Relaxed surfaces of ZrIrIn (P-62m)

Miller indices refer to the conventional cell with roughly a = 7.7 Å, c = 3.3 Å. A slab's termination, or an adsorbate's site, needn't be the most stable one. Unless it was free, the lattice is the bulk crystal's, which may come from another functional.

A (11-21) slab (15 In, 15 Ir and 15 Zr atoms), relaxed in r2SCAN with the first 13 atoms held:
45
Lattice="8.3712 0 0 -2.206 8.0753 0 0 0 26.311" pbc="T T F"
Ir 6.825 5.285 11.27
Ir 3.299 7.976 11.27
Ir 2.64 3.457 12.527
In 0.998 1.307 12.67
In 5.262 3.84 13.084
In 2.318 6.088 13.084
Zr 5.335 6.988 13.078
Zr 4.016 0.98 13.508
Zr -0.113 4.132 13.508
Ir 6.825 1.63 13.784
Ir -0.226 7.013 13.784
Ir 3.959 5.186 15.041
In 2.318 3.036 15.183
In 4.46 5.841 7.352
In 2.622 0.238 7.818
In -0.461 2.592 7.818
Ir 6.067 7.947 7.803
Zr 2.647 3.468 8.134
Zr 5.668 0.399 8.575
Zr -1.109 5.573 8.575
Ir 5.407 3.569 8.798
Ir 2.017 6.157 8.798
Ir 1.364 1.787 9.92
In 5.888 7.713 10.349
Zr 3.998 5.237 10.527
In 3.949 2.071 10.566
In 0.957 4.355 10.566
Zr 6.93 2.432 10.951
Zr 0.519 7.326 10.951
In 6.585 5.58 15.571
In 3.648 7.823 15.571
Zr 0.474 0.62 15.697
Zr 5.318 2.748 16.056
Zr 1.249 5.854 16.056
Ir 3.3 0.706 16.331
Ir -0.189 3.37 16.331
Ir 5.291 6.93 17.512
Zr 2.05 2.685 17.943
In 7.44 1.421 18.44
Zr 6.865 4.521 18.37
In -0.59 7.552 18.44
Zr 2.552 7.814 18.37
Ir 4.901 2.519 18.529
Ir 1.138 5.391 18.529
In 3.821 5.005 18.637

A (10-11) slab (12 In, 12 Ir and 12 Zr atoms), relaxed in r2SCAN with the first 14 atoms held:
36
Lattice="7.683 0 0 3.8415 7.4377 0 0 0 26.5678" pbc="T T F"
In 10.455 6.523 11.301
Ir 7.683 6.196 11.465
Zr 4.684 1.485 11.96
Ir 7.683 1.485 11.96
Ir 3.842 4.212 12.456
In 6.614 3.885 12.619
Zr 5.341 6.6 13.121
In 2.139 2.228 13.447
Zr 9.182 5.294 13.773
In 6.614 0.571 14.275
Ir 3.842 0.244 14.438
Zr 4.684 2.971 14.934
Ir 7.683 2.971 14.934
Ir 3.842 5.698 15.429
In 5.995 6.528 7.589
Zr 1.515 2.269 8.016
In 2.879 5.012 8.169
Ir 7.859 4.661 8.653
Ir 3.829 7.406 8.949
Zr 8.607 7.259 9.061
In 6.428 2.366 9.197
Ir 3.702 2.639 9.548
Zr 5.287 4.957 10.159
In 2.103 0.639 10.5
Zr 9.123 3.767 10.812
In 6.64 5.387 15.54
Zr 1.499 0.712 16.067
In 2.086 3.861 16.45
Zr 9.143 6.904 16.804
Ir 3.675 1.843 17.372
In 6.421 2.173 17.56
Zr 4.75 4.717 17.782
Ir 7.604 4.587 17.899
Ir 4.079 7.404 18.154
In 6.765 6.916 18.808
Zr 1.472 2.234 18.86

A (30-32) slab (24 In, 24 Ir and 24 Zr atoms), relaxed in r2SCAN with the first 32 atoms held:
72
Lattice="7.683 0 0 0 16.6288 0 0 0 24.7646" pbc="T T F"
In 2.139 0.997 10.387
Ir 0 6.54 10.387
Zr 0.843 9.311 10.387
Ir 3.842 9.311 10.387
Ir 0 12.082 10.387
In 2.772 11.79 10.607
Zr 1.499 14.55 10.615
Zr 5.341 13.383 11.49
In 6.614 16.143 11.498
Ir 0 1.993 11.717
Zr 4.684 1.993 11.717
Ir 3.842 4.765 11.717
In 5.98 10.308 11.717
Ir 3.842 15.851 11.717
In 6.614 4.472 11.937
Zr 5.341 7.233 11.945
Zr 1.499 6.065 12.82
In 2.772 8.825 12.828
In 2.139 2.99 13.047
Ir 0 8.533 13.047
Zr 0.843 11.304 13.047
Ir 3.842 11.304 13.047
Ir 0 14.076 13.047
In 2.772 13.783 13.267
Zr 1.499 16.544 13.275
Zr 5.341 15.376 14.15
In 6.614 1.507 14.158
Ir 3.842 1.215 14.377
Ir 0 3.986 14.377
Zr 4.684 3.986 14.377
Ir 3.842 6.758 14.377
In 5.98 12.301 14.377
In 2.83 4.53 7.135
In 1.97 15.403 7.637
Zr 1.521 1.891 7.685
Ir 3.66 6.912 7.737
In 2.966 9.575 7.753
Zr 0.926 7.018 7.917
Ir 0.182 4.438 8.016
Ir 0.182 9.826 7.984
Zr 1.434 12.227 8.158
In 6.685 14.164 8.449
In 5.837 8.212 8.831
In 6.393 2.337 8.942
Zr 5.527 11.356 8.852
Ir 7.671 0.002 9.084
Ir 3.692 2.736 9.114
Ir 3.866 13.778 9.074
Zr 4.654 16.391 9.144
Zr 5.226 5.128 9.222
Zr 1.465 4.033 10.174
In 2.8 6.843 10.246
In 6.642 6.454 14.518
Zr 5.306 9.265 14.591
Zr 1.385 8.169 15.543
Zr 0.813 13.535 15.62
Ir 7.533 10.561 15.651
Ir 3.829 13.295 15.681
Ir 0.024 16.148 15.691
In 2.551 10.96 15.823
Zr 1.685 1.941 15.913
In 1.995 5.085 15.934
In 2.843 15.762 16.315
Zr 5.276 1.07 16.606
Ir 4.024 8.86 16.749
Ir 4.024 3.471 16.78
Zr 4.767 6.279 16.847
In 6.808 3.723 17.011
Ir 7.502 6.386 17.028
Zr 5.362 11.406 17.08
In 5.811 14.523 17.127
In 6.672 8.767 17.63

A (20-21) slab (15 In, 15 Ir and 15 Zr atoms), relaxed in r2SCAN with the first 15 atoms held:
45
Lattice="7.683 0 0 3.8415 9.4055 0 0 0 26.0969" pbc="T T F"
Zr 4.684 2.349 11.027
Ir 7.683 2.349 11.027
In 10.455 9.27 11.16
Ir 7.683 9.011 11.419
Zr 9.182 6.536 11.543
In 2.139 3.524 12.203
Zr 1.499 0.512 12.863
Ir 3.842 7.442 12.987
In 6.614 7.183 13.245
Zr 4.684 4.699 13.378
Ir 7.683 4.699 13.378
In 6.614 2.214 13.512
Ir 3.842 1.955 13.77
Zr 9.182 8.885 13.894
In 9.822 5.873 14.554
In 5.853 7.811 7.505
In 2.718 6.563 8.262
In 6.734 2.072 8.371
Zr 5.306 4.787 8.431
Ir 3.986 2.464 8.57
Ir 3.74 8.949 8.668
Zr 8.496 9.08 8.856
Ir 7.699 6.447 9.075
Zr 9.233 4.043 9.239
In 1.982 1.013 9.695
Zr 5.196 7.458 10.497
Ir 3.821 5.05 10.602
In 6.643 4.807 10.967
Zr 1.493 2.893 15.336
Ir 7.698 0.461 15.409
In 2.8 0.137 15.57
Zr 4.648 7.176 15.727
In 6.619 4.704 15.777
Ir 7.796 7.121 15.753
Ir 3.841 4.403 16.18
Zr 5.179 1.984 16.315
In 9.691 8.476 17.223
Zr 9.293 5.405 17.536
Ir 7.729 3.032 17.596
Zr 0.86 0.42 17.913
Ir 3.66 0.528 18.056
Ir 4.027 6.909 18.169
Zr 5.352 4.571 18.342
In 6.765 7.338 18.36
In 2.738 2.91 18.601
